Relaxed structures: amorphous Sn38Zn35Ge27 oxide

A learned potential made each cell by melting and quenching, and DFT then relaxed it at 0 K.

A cell of the glass, with its volume free (Ge10O61Sn14Zn13), relaxed in r2SCAN+rVV10:
98
Lattice="10.7163 0 0 0 10.7163 0 0 0 10.7163" pbc="T T T"
Ge 9.365 2.453 0.086
Zn 9.848 5.508 0.227
O 10.369 8.353 0.214
O 10.453 1.111 0.317
Zn 6.886 5.331 0.318
Ge 3.841 8.979 0.391
O 2.416 7.84 0.474
Ge 6.4 1.59 0.611
O 4.964 2.59 0.617
O 7.72 2.783 0.655
O 10.447 3.689 0.773
O 2.731 3.955 0.831
O 8.231 9.455 1.026
Sn 1.418 2.063 1.072
O 8.48 6.159 1.576
O 2.37 0.458 1.743
O 6.053 4.977 1.937
Sn 4.297 4.189 2.044
O 0.354 6.381 1.981
Sn 9.488 7.879 1.966
O 4.05 9.169 2.1
O 6.351 0.779 2.182
Zn 2.115 7.105 2.355
Sn 8.198 10.467 2.749
O 9.084 1.548 2.811
Zn 0.286 4.612 2.763
O 10.173 9.64 2.915
O 1.07 2.771 2.962
O 3.469 5.771 3.024
Zn 7.633 5.162 3.051
Ge 2.85 10.144 3.088
O 4.033 2.736 3.293
O 7.881 8.495 3.346
O 1.849 8.655 3.533
Sn 5.513 1.603 3.912
O 6.866 3.328 4.086
O 4.147 0.029 4.198
O 9.471 4.408 4.177
O 1.466 0.159 4.324
O 10.023 7.435 4.351
O 7.276 0.502 4.502
Ge 1.262 1.901 4.5
Sn 8.645 2.502 4.479
O 1.413 5.135 4.51
O 7.084 6.229 4.541
Ge 0.287 9.222 4.47
Ge 3.135 5.539 4.766
Ge 8.185 7.571 4.885
O 10.409 1.952 5.337
Zn 6.299 4.756 5.538
O 3.47 7.06 5.493
O 2.234 2.691 5.646
O 4.335 4.506 5.588
Sn 10.503 5.471 5.668
O 9.533 9.897 5.667
O 5.307 1.858 5.852
O 7.252 8.576 6.021
O 0.956 8.875 6.128
Zn 4.099 10.696 6.133
O 8.998 6.606 6.378
Sn 7.667 10.604 6.401
O 8.197 1.997 6.524
Sn 3.862 2.846 6.781
Zn 5.516 8.426 6.854
O 1.039 6.304 6.971
Sn 2.393 7.746 7.035
O 3.772 9.096 7.138
O 10.538 4.017 7.191
O 7.217 4.689 7.203
O 5.946 10.377 7.282
Sn 10.069 2.071 7.43
O 3.426 1.051 7.615
Sn 10.267 9.392 7.586
O 0.537 0.528 7.831
Sn 7.944 6.388 8.064
O 5.997 7.023 8.137
Zn 7.173 3.066 8.185
O 2.932 4.019 8.151
O 8.748 10.668 8.157
Zn 1.259 4.916 8.316
O 5.271 2.683 8.523
O 8.861 8.159 8.578
O 3.134 6.778 8.675
O 1.182 8.687 8.682
Zn 5.048 0.485 8.782
Zn 2.154 0.357 8.914
O 8.985 2.632 9.064
Ge 4.72 6.685 9.335
O 8.232 5.403 9.736
Sn 3.797 3.37 9.829
O 0.616 5.967 9.785
Zn 8.179 9.731 9.863
O 3.657 10.222 9.919
O 6.6 0.459 10.039
O 2.234 2.024 9.967
O 4.987 5.117 10.09
Ge 0.998 7.635 10.128
O 5.125 7.874 10.573

A cell of the glass, with its volume free (Ge10O61Sn14Zn13), relaxed in r2SCAN+rVV10:
98
Lattice="10.652 0 0 0 10.652 0 0 0 10.652" pbc="T T T"
O 8.307 2.181 0.17
Ge 2.441 10.277 0.219
O 10.052 7.98 0.484
Sn 5.794 10.041 0.597
Sn 10.159 1.49 0.719
O 2.587 3.507 0.757
O 5.252 3.902 0.786
O 7.715 9.396 0.801
Zn 7.046 3.444 0.88
Ge 0.945 4.049 0.895
Sn 1.411 7.066 0.894
Zn 9.157 6.206 1.011
O 3.923 10.638 1.089
O 1.025 0.155 1.161
O 3.17 6.2 1.418
O 0.213 5.503 1.858
O 5.683 8.47 1.962
O 0.089 2.927 2.077
Sn 3.811 4.273 2.108
O 7.715 6.161 2.22
Zn 10.518 9.549 2.204
O 9.388 0.559 2.306
O 6.119 0.684 2.281
Zn 4.181 7.401 2.442
O 1.268 8.112 2.634
O 7.553 3.334 2.708
Zn 7.813 1.456 2.945
Sn 7.31 8.023 3.098
O 9.233 8.374 3.195
O 4.028 2.52 3.26
O 5.088 5.348 3.256
Ge 4.827 0.995 3.477
O 2.276 4.308 3.479
Zn 0.235 4.616 3.673
Zn 10.561 1.289 3.849
Sn 7.142 4.885 3.802
O 1.891 1.217 4.013
O 4.162 7.697 4.324
O 3.94 10.318 4.277
Sn 0.237 8.034 4.412
Ge 2.283 2.867 4.51
O 6.774 9.488 4.538
O 0.282 10.029 4.462
O 6.838 6.723 4.621
O 8.737 1.51 4.758
O 10.53 6.153 4.767
O 5.838 1.431 4.941
O 0.502 3.153 4.974
O 8.701 4.544 5.139
Sn 4.8 6.036 5.251
O 5.904 4.325 5.484
Sn 2.066 10.398 5.479
Sn 4.99 9.026 5.585
Sn 7.479 0.358 5.774
O 2.98 5.409 5.822
O 1.727 8.365 5.78
O 3.276 2.627 5.951
Zn 9.497 2.874 5.999
O 9.173 7.822 6.015
Ge 9.272 5.964 6.133
Sn 5.224 2.758 6.496
O 5.164 7.362 6.744
O 1.192 0.86 6.878
O 3.679 9.897 6.927
O 7.072 1.977 7.042
O 6.197 9.99 7.012
O 8.921 10.464 7.063
O 7.849 5.852 7.26
O 10.599 5.835 7.367
Ge 2.905 4.996 7.505
Zn 1.506 7.53 7.52
Ge 9.201 8.79 7.472
Zn 2.478 1.937 7.911
O 9.408 2.969 7.944
O 4.469 4.238 7.872
O 4.463 1.59 8.019
O 1.727 3.795 8.032
O 0.153 8.726 8.205
Ge 5.015 10.565 8.243
O 2.887 6.526 8.405
Zn 0.592 10.604 8.455
Zn 4.716 7.434 8.64
Sn 10.56 4.447 8.804
Sn 7.812 1.993 8.898
Ge 7.43 5.483 8.886
O 8.211 8.357 8.876
O 6.864 3.774 9.158
O 2.226 0.509 9.378
O 6.376 0.585 9.529
O 5.983 6.225 9.525
O 4.839 9.248 9.461
Zn 4.951 4.392 9.691
O 9.688 0.073 9.827
O 8.921 5.371 9.871
O 0.237 2.999 10.202
O 1.009 5.474 10.222
Ge 8.978 9.114 10.288
O 2.247 8.553 10.528

A cell of the glass, with its volume free (Ge10O61Sn14Zn13), relaxed in r2SCAN+rVV10:
98
Lattice="10.7247 0 0 0 10.7247 0 0 0 10.7247" pbc="T T T"
Sn 7.101 7.423 0.008
O 0.682 8.082 0.078
O 10.592 5.298 0.221
O 1.11 0.079 0.269
O 5.19 6.984 0.538
O 3.284 8.95 0.533
Zn 1.846 4.967 0.689
O 9.009 0.4 0.947
O 7.786 5.829 0.903
Ge 2.962 10.667 0.873
O 1.729 3.054 1.069
Ge 9.238 5.005 1.342
O 6.941 8.792 1.56
O 4.685 10.648 1.636
O 8.964 3.346 1.72
Zn 4.988 8.68 1.694
O 9.769 8.916 1.65
Sn 0.493 7.546 1.957
O 4.679 2.645 2.21
O 1.936 6.168 2.223
O 2.378 0.693 2.541
O 7.075 1.179 2.544
Sn 8.257 9.99 2.514
O 9.799 6.243 2.601
Ge 5.364 1.079 2.742
Ge 1.67 2.343 2.665
Zn 3.373 6.656 3.333
O 0.129 2.33 3.406
Zn 8.4 2.556 3.367
O 1.35 8.655 3.386
O 4.757 5.242 3.524
O 4.336 8.332 3.521
Ge 4.315 3.509 3.673
O 2.552 3.51 3.782
O 9.079 0.43 3.988
O 8.822 8.592 4.127
O 7.919 4.737 4.155
O 6.737 6.917 4.21
O 6.663 9.849 4.223
O 4.599 0.898 4.353
Sn 9.014 6.634 4.462
Ge 5.774 8.377 4.535
Zn 2.88 10.688 4.476
Ge 6.271 5.149 4.581
O 5.637 3.299 4.838
O 10.465 5.166 4.896
Ge 1.342 8.072 5.028
Sn 10.565 1.538 5.222
O 2.485 6.687 5.241
O 8.79 2.551 5.341
Zn 1.571 4.847 5.337
O 1.867 1.316 5.445
Sn 8.346 10.034 5.571
O 10.558 7.694 5.731
O 2.264 9.338 5.867
Zn 5.546 1.35 6.041
Sn 9.303 4.248 6.246
O 5.32 8.326 6.216
O 5.832 5.476 6.272
O 10.148 10.645 6.302
O 3.188 4.158 6.446
O 8.439 6.138 6.382
O 0.433 3.197 6.483
Zn 3.538 7.884 6.729
O 7.039 0.363 6.791
O 7.989 8.687 7.114
Sn 2.306 2.377 7.171
Ge 4.551 4.837 7.338
Zn 6.573 7.164 7.32
O 4.189 1.634 7.397
Zn 0.975 10.027 7.382
Zn 9.538 7.463 7.472
O 4.301 6.418 8.026
O 8.551 3.841 8.061
O 0.048 5.919 8.104
O 1.471 0.903 8.25
O 5.495 3.798 8.422
O 2.701 8.392 8.449
O 0.003 8.758 8.486
Sn 7.337 10.018 8.599
O 1.917 3.459 8.922
Ge 7.128 4.383 8.974
O 7.077 6.138 8.989
O 9.113 0.266 9.094
Zn 10.615 4.283 9.133
Sn 1.171 7.192 9.114
Zn 4.885 1.575 9.206
O 5.865 8.583 9.167
O 6.59 0.836 9.693
Sn 4.057 7.625 9.766
O 8.424 8.597 9.828
Sn 1.379 1.867 10.039
O 10.22 2.585 9.966
O 2.596 6.177 10.091
O 3.357 1.22 10.408
Sn 8.414 1.79 10.402
O 7.269 3.409 10.392
Sn 10.083 9.687 10.453

A cell of the glass, with its volume free (Ge10O61Sn14Zn13), relaxed in r2SCAN+rVV10:
98
Lattice="10.7574 0 0 0 10.7574 0 0 0 10.7574" pbc="T T T"
O 1.971 4.008 -0.001
Zn 9.042 4.884 0.186
O 8.325 6.991 0.197
O 4.393 2.211 0.262
Zn 3.525 8.764 0.258
Zn 0.378 0.064 0.446
Zn 7.941 0.237 0.778
O 9.395 9.732 0.761
Sn 1.815 6.436 1.221
O 10.726 5.596 1.384
O 4.564 10.39 1.426
Sn 3.116 1.023 1.539
O 1.155 1.572 1.485
Sn 0.785 3.569 1.565
O 0.894 8.22 1.635
O 5.631 6.037 1.777
O 8.234 5.029 2.02
O 3.34 7.764 2.231
O 7.05 0.555 2.342
O 2.368 4.872 2.365
Ge 4.951 7.275 2.811
Ge 5.717 10.329 2.776
O 3.356 2.262 3.131
O 6.03 8.611 3.079
O 10.507 3.755 3.218
Sn 9.645 5.779 3.222
O 2.455 10.51 3.226
Zn 7.009 4.542 3.291
Sn 1.595 8.703 3.402
Zn 3.712 4.217 3.617
O 8.88 7.699 3.587
O 0.582 6.618 4.019
O 5.624 3.766 4.206
O 4.609 6.288 4.225
O 4.981 0.13 4.27
O 0.182 9.629 4.459
Ge 9.344 8.977 4.634
Sn 3.117 0.993 4.746
Zn 0.213 2.724 4.678
O 8.47 5.098 4.737
O 8.253 10.387 4.659
O 2.459 7.851 5.015
O 9.075 2.498 5.291
O 2.813 4.907 5.34
Ge 1.434 5.968 5.423
O 1.526 1.86 5.598
O 6.653 6.96 5.737
Ge 8.32 1.001 5.752
Ge 5.033 6.363 5.938
O 0.321 4.638 5.973
O 6.629 1.325 6.097
O 4.022 2.271 6.085
Sn 5.772 3.113 6.067
Zn 5.487 10.427 6.081
Sn 9.142 4.325 6.442
O 3.461 10.437 6.375
O 9.286 8.686 6.468
Zn 2.477 3.346 6.651
Sn 2.583 8.661 6.822
O 5.091 4.86 6.914
O 1.163 7.006 7.05
O 3.959 7.16 7.09
O 7.338 3.892 7.244
Sn 7.602 7.761 7.278
O 6.257 9.233 7.267
O 8.891 0.668 7.358
O 9.135 6.257 7.425
O 1.164 9.997 7.52
O 9.921 3.237 8.002
Sn 10.001 9.96 8.033
O 2.342 4.54 8.193
Ge 10.644 6.667 8.26
O 6.613 6.558 8.543
O 5.409 2.986 8.606
Ge 6.234 4.698 8.553
Sn 2.677 0.209 8.732
O 2.159 2.082 8.695
Zn 3.283 6.198 8.742
O 3.306 9.043 8.685
Zn 5.355 9.177 8.922
O 4.774 0.362 9.003
O 8.267 9.034 8.952
Zn 8.997 1.947 9.157
Sn 0.762 3.622 9.166
O 10.578 8.177 9.265
O 10.337 0.503 9.508
O 10.755 5.507 9.497
O 4.804 5.285 9.664
Ge 5.603 1.681 9.807
Zn 3.617 3.65 9.788
O 7.313 1.354 10.084
O 7.232 4.632 10.098
O 2.634 7.074 10.335
Ge 9.111 8.41 10.41
O 5.466 8.264 10.591
O 10.144 3.181 10.73
Sn 6.31 6.451 10.688
O 2.349 10.504 10.749

A cell of the glass, with its volume free (Ge10O61Sn14Zn13), relaxed in r2SCAN+rVV10:
98
Lattice="10.7177 0 0 0 10.7177 0 0 0 10.7177" pbc="T T T"
O 7.854 2.383 0.05
O 4.338 4.08 0.085
O 4.712 1.127 0.173
Ge 4.154 5.836 0.46
O 1.995 10.682 0.568
O 7.984 7.948 0.799
O 0.108 5.07 0.871
O 8.049 0.01 1.042
O 8.005 5.154 1.075
Zn 3.895 10.152 1.159
O 2.542 5.876 1.302
O 0.303 7.733 1.265
Sn 9.439 6.464 1.431
Sn 4.213 2.587 1.478
Sn 1.052 1.416 1.606
Zn 8.247 1.948 1.828
O 2.281 2.988 1.911
O 5.067 6.243 2.009
Ge 7.817 9.266 1.993
O 3.236 8.597 2.171
O 10.143 2.277 2.26
O 5.931 3.12 2.293
Zn 6.585 5.099 2.318
O 3.928 0.846 2.617
Zn 1.35 4.772 2.586
Zn 1.38 8.582 2.583
O 6.158 9.058 2.62
O 0.955 10.502 2.957
Sn 4.653 7.781 3.214
O 8.888 7.021 3.273
O 8.595 9.664 3.518
O 8.231 2.353 3.712
O 10.307 4.552 3.786
Ge 9.945 2.858 4.08
O 6.914 4.854 4.198
Sn 6.39 2.957 4.29
O 0.818 2.096 4.368
O 2.31 5.575 4.353
O 0.796 7.923 4.373
Zn 8.712 5.545 4.488
Zn 6.878 9.731 4.499
Ge 0.939 0.375 4.599
Sn 4.192 0.651 4.589
O 6.239 0.843 4.646
Zn 9.662 8.415 4.622
O 4.369 2.791 4.668
O 4.447 9.322 4.681
O 4.823 6.775 4.917
Zn 3.38 4.282 5.353
Ge 1.735 6.876 5.408
O 2.44 0.386 5.482
O 10.353 10.413 5.531
O 9.546 2.633 5.968
O 6.469 8.559 5.998
Ge 4.602 8.102 6.12
O 6.731 2.736 6.316
O 2.805 7.905 6.334
O 8.718 5.374 6.403
O 1.832 3.48 6.525
O 4.681 0.604 6.64
O 9.444 8.054 6.611
O 7.879 0.03 6.657
Ge 6.367 1.047 6.727
O 0.897 6.09 6.871
Zn 2.613 1.777 7.028
Sn 9.873 0.897 7.065
Sn 8.243 3.675 7.348
O 3.711 5.164 7.292
Sn 7.806 8.818 7.425
Ge 2.015 4.807 7.641
O 1.034 0.939 7.769
Sn 9.663 6.378 7.88
O 4.805 8.246 7.926
O 8.744 1.949 8.312
O 3.762 2.497 8.487
O 6.713 4.148 8.546
O 7.714 7.116 8.504
O 6.243 1.118 8.593
Zn 4.837 4.226 8.618
O 9.427 4.512 8.817
O 9.757 10.379 8.919
O 3.375 10.48 8.88
Ge 4.53 1.081 9.133
Ge 3.564 8.6 9.193
O 7.217 9.577 9.216
O 1.482 4.793 9.295
O 1.755 8.686 9.369
Sn 1.074 10.645 9.485
O 10.286 7.04 9.608
Sn 8.067 0.677 9.779
O 3.254 6.817 9.822
Sn 6.534 7.827 10.022
Zn 10.693 3.654 10.098
Zn 7.574 4.253 10.204
O 5.704 6.084 10.22
O 0.363 1.765 10.422
Sn 1.298 6.597 10.513
O 4.813 8.883 10.517

A cell of the glass, with its volume free (Ge10O63Sn15Zn13), relaxed in r2SCAN+rVV10:
101
Lattice="10.9041 0 0 0 10.9041 0 0 0 10.9041" pbc="T T T"
O 2.311 9.714 0.13
O 5.74 6.026 0.348
Sn 6.489 7.937 0.297
O 5.728 3.185 0.621
Sn 4.98 1.237 0.725
O 0.065 1.408 0.668
O 0.691 5.431 0.764
Ge 3.134 8.335 0.795
Sn 8.296 0.169 0.851
O 2.919 1.664 0.928
Sn 0.365 3.389 1.065
Sn 7.809 3.353 1.07
O 4.83 8.639 1.244
Zn 1.529 0.153 1.298
O 7.577 9.2 1.427
O 3.169 5.408 1.57
O 9.563 3.967 1.772
Zn 10.244 6.353 1.862
Sn 5.116 4.989 1.958
O 10.66 8.316 1.96
O 7.548 1.68 2.283
O 7.012 4.515 2.439
O 2.736 8.01 2.493
O 9.4 10.75 2.499
O 4.764 0.657 2.621
O 1.554 3.467 2.702
O 8.583 6.868 2.781
Zn 3.224 1.999 3.001
Ge 2.055 5.186 3.005
Sn 8.909 8.849 2.991
O 1.447 10.549 3.128
O 4.583 3.499 3.221
O 5.621 6.534 3.232
Zn 4.588 8.13 3.196
O 0.767 6.296 3.421
Sn 1.047 8.5 3.506
Zn 6.373 0.37 3.623
Zn 10.765 0.474 3.846
Zn 8.407 2.401 4.029
Sn 7.421 5.739 3.97
O 7.255 9.484 4.101
O 8.839 4.381 4.397
O 3.062 5.293 4.439
O 10.295 9.099 4.549
O 10.097 1.964 4.721
Ge 4.261 4.04 4.922
O 4.682 8.981 4.907
O 3.237 2.376 4.984
O 7.155 1.255 5.183
O 6.06 4.623 5.215
O 1.909 8.668 5.391
O 7.741 6.928 5.514
Sn 6.544 8.45 5.666
Sn 9.996 4.59 5.949
Ge 3.369 9.296 6.071
O 1.15 0.47 6.169
Ge 2.649 1.35 6.318
O 10.66 6.431 6.308
O 3.827 0.049 6.443
O 0.668 3.576 6.427
Zn 10.88 9.582 6.362
Ge 7.724 0.353 6.589
Zn 10.585 1.72 6.614
O 4.094 4.395 6.655
O 5.31 7.255 6.749
O 9.405 10.865 6.703
O 6.679 9.864 7.031
O 8.565 4.007 7.171
Zn 2.256 4.316 7.204
Sn 5.958 5.213 7.186
O 2.683 2.379 7.731
O 3.352 8.726 7.822
Ge 0.309 6.812 7.912
O 0.501 8.562 8.011
O 7.221 1.159 8.09
O 7.302 6.382 8.187
O 1.746 5.84 8.363
Ge 4.674 7.642 8.394
O 6.227 3.663 8.451
O 10.003 2.039 8.553
Sn 8.096 2.867 8.728
O 4.6 5.957 8.739
Zn 5.914 10.788 8.965
O 10.148 6.107 9.104
Zn 1.781 9.464 9.161
O 1.271 0.508 9.305
Ge 8.437 6.066 9.446
O 5.616 8.694 9.466
O 4.338 0.945 9.7
Sn 2.659 2.07 9.711
Ge 10.511 0.933 9.838
O 3.538 3.919 10.004
Zn 5.376 4.507 9.952
O 1.117 3.4 10.106
O 8.21 4.437 10.157
O 9.519 10.465 10.243
Sn 2.194 5.349 10.327
O 2.867 7.26 10.352
O 8.401 1.982 10.633
O 8.27 7.266 10.681
O 6.458 0.115 10.89
